Relaxed surfaces of PdAgAu (I41/amd)

Miller indices refer to the conventional cell with roughly a = 4.0 Å, c = 24.6 Å. A slab's termination, or an adsorbate's site, needn't be the most stable one. Unless it was free, the lattice is the bulk crystal's, which may come from another functional.

A (116) slab (20 Ag, 20 Au and 20 Pd atoms), relaxed in r2SCAN:
60
Lattice="5.672 0 0 0 14.9509 0 0 0 23.7501" pbc="T T F"
Au 2.804 1.694 7.223
Au 1.387 4.162 7.196
Ag 2.841 6.677 7.182
Ag 5.663 6.663 7.167
Au 4.286 9.169 7.223
Au 0.031 11.638 7.196
Ag 1.427 14.139 7.167
Ag 4.249 14.153 7.182
Pd 5.656 1.718 7.296
Pd 4.222 4.151 7.253
Pd 1.434 9.194 7.296
Pd 2.868 11.626 7.253
Pd 2.84 0.079 9.536
Au 5.671 0.072 9.549
Ag 2.823 5.057 9.539
Ag 5.661 5.065 9.534
Au 1.419 7.548 9.549
Pd 4.25 7.554 9.536
Ag 1.429 12.54 9.534
Ag 4.267 12.532 9.539
Pd 1.409 2.547 9.563
Au 4.24 2.553 9.568
Pd 0.009 10.023 9.563
Au 2.85 10.028 9.568
Au 1.417 0.936 11.876
Pd 4.248 0.931 11.874
Ag 2.83 3.446 11.878
Ag 5.666 3.435 11.872
Au 4.253 5.945 11.874
Pd 1.412 5.951 11.876
Au 0.001 8.412 11.876
Pd 2.842 8.406 11.874
Ag 1.424 10.911 11.872
Ag 4.26 10.922 11.878
Pd 0.006 13.426 11.876
Au 2.837 13.421 11.874
Ag 2.825 1.817 14.216
Ag 5.659 1.825 14.211
Au 1.404 4.329 14.182
Pd 4.245 4.334 14.188
Pd 0.004 6.803 14.215
Au 2.835 6.809 14.202
Ag 1.431 9.3 14.211
Ag 4.265 9.292 14.216
Au 0.014 11.804 14.182
Pd 2.845 11.81 14.188
Pd 1.414 14.278 14.215
Au 4.255 14.285 14.202
Pd 1.386 2.731 16.497
Pd 2.82 5.163 16.455
Au 5.64 5.188 16.527
Pd 0.032 10.206 16.497
Pd 4.27 12.639 16.455
Au 1.45 12.663 16.527
Ag 0.005 0.204 16.568
Ag 2.827 0.218 16.583
Au 4.223 2.719 16.554
Ag 1.413 7.68 16.568
Ag 4.263 7.694 16.583
Au 2.867 10.195 16.554

A (118) slab (20 Ag, 20 Au and 20 Pd atoms), relaxed in r2SCAN with the first 24 atoms held:
60
Lattice="5.672 0 0 2.836 16.7281 0 0 0 24.4741" pbc="T T F"
Au 2.836 4.777 10.326
Pd 5.672 4.786 10.335
Au 1.418 7.234 10.664
Pd 4.254 7.225 10.656
Ag 2.836 9.712 11.021
Ag 5.672 9.701 11.012
Au 4.254 12.179 11.369
Pd 7.09 12.188 11.377
Pd 2.836 14.627 11.698
Au 5.672 14.636 11.707
Ag 1.418 0.386 12.063
Ag 4.254 0.376 12.054
Pd 2.836 2.863 12.419
Au 5.672 2.853 12.411
Pd 1.418 5.302 12.74
Au 4.254 5.311 12.749
Ag 2.836 7.778 13.096
Ag 5.672 7.788 13.106
Pd 4.254 10.265 13.461
Au 7.09 10.256 13.453
Au 2.836 12.713 13.791
Pd 5.672 12.704 13.782
Ag 4.254 15.18 14.138
Ag 7.09 15.191 14.148
Au 4.307 16.108 7.322
Pd 7.114 16.16 7.364
Au 2.873 1.821 7.543
Pd 5.714 1.795 7.604
Ag 1.419 4.272 7.865
Ag 4.274 4.255 7.85
Au 5.649 6.708 8.237
Pd 2.831 6.724 8.304
Pd 7.065 9.133 8.615
Au 4.228 9.15 8.557
Ag 2.819 11.61 8.895
Ag 5.667 11.619 8.899
Au 7.085 14.051 9.202
Pd 4.252 14.078 9.274
Au 2.848 16.528 9.681
Pd 5.687 16.528 9.683
Ag 1.433 2.312 9.983
Ag 4.268 2.318 9.979
Au 2.844 0.948 14.461
Pd 5.675 0.951 14.469
Au 1.424 3.438 14.808
Pd 4.255 3.421 14.814
Ag 2.824 5.91 15.27
Ag 5.661 5.899 15.267
Pd 7.067 8.37 15.505
Au 4.23 8.36 15.569
Pd 2.826 10.773 15.816
Au 5.65 10.787 15.885
Ag 7.083 13.219 16.249
Ag 4.264 13.23 16.261
Pd 5.689 15.689 16.525
Au 2.858 15.668 16.591
Pd 1.425 1.334 16.821
Au 4.273 1.33 16.901
Ag 2.854 3.727 17.183
Ag 5.674 3.741 17.194

A (114) slab (16 Ag, 16 Au and 16 Pd atoms), relaxed in r2SCAN:
48
Lattice="5.672 0 0 2.836 13.5393 0 0 0 24.2656" pbc="T T F"
Au 1.49 5.532 7.299
Pd 4.297 5.54 7.339
Ag 2.849 3.106 7.61
Ag 5.695 3.118 7.634
Pd 1.401 0.706 8.144
Au 4.238 0.711 8.069
Au 2.815 11.863 8.501
Pd 5.663 11.894 8.58
Ag 4.246 9.425 8.823
Ag 7.106 9.413 8.826
Au 5.696 6.988 9.222
Pd 2.857 6.954 9.275
Pd 1.421 4.488 9.813
Au 4.266 4.477 9.814
Ag 2.832 2.016 10.235
Ag 5.664 2.005 10.244
Au 4.24 13.1 10.705
Pd 7.083 13.097 10.686
Pd 2.842 10.656 11.032
Au 5.668 10.648 11.055
Ag 4.267 8.182 11.409
Ag 7.094 8.193 11.418
Au 2.84 5.738 11.905
Pd 5.678 5.729 11.9
Au 1.414 3.284 12.361
Pd 4.248 3.293 12.365
Ag 2.831 0.83 12.847
Ag 5.659 0.84 12.857
Pd 4.248 11.906 13.233
Au 7.094 11.914 13.21
Au 2.85 9.462 13.561
Pd 5.679 9.465 13.58
Ag 4.262 7.017 14.021
Ag 7.094 7.007 14.031
Pd 2.833 4.535 14.452
Au 5.66 4.545 14.451
Au 4.23 2.034 15.043
Pd 1.397 2.068 14.99
Ag 2.844 13.136 15.443
Ag 5.656 13.148 15.439
Pd 7.099 10.667 15.686
Au 4.275 10.699 15.764
Pd 2.853 8.316 16.122
Au 5.688 8.312 16.196
Ag 4.231 5.905 16.632
Ag 1.405 5.916 16.655
Pd 5.629 3.482 16.927
Au 2.764 3.491 16.966

A (001) slab (4 Ag, 4 Au and 4 Pd atoms), relaxed in r2SCAN with the first 4 atoms held:
12
Lattice="4.0107 0 0 0 4.0107 0 0 0 24.6452" pbc="T T F"
Ag 2.005 0 11.298
Ag 0 2.005 11.284
Au 2.005 2.005 13.347
Pd 0 0 13.359
Au 0 2.005 7.213
Pd 2.005 0 7.275
Pd 0 0 9.242
Au 2.005 2.005 9.24
Au 2.005 0 15.377
Pd 0 2.005 15.384
Ag 0 0 17.399
Ag 2.005 2.005 17.386
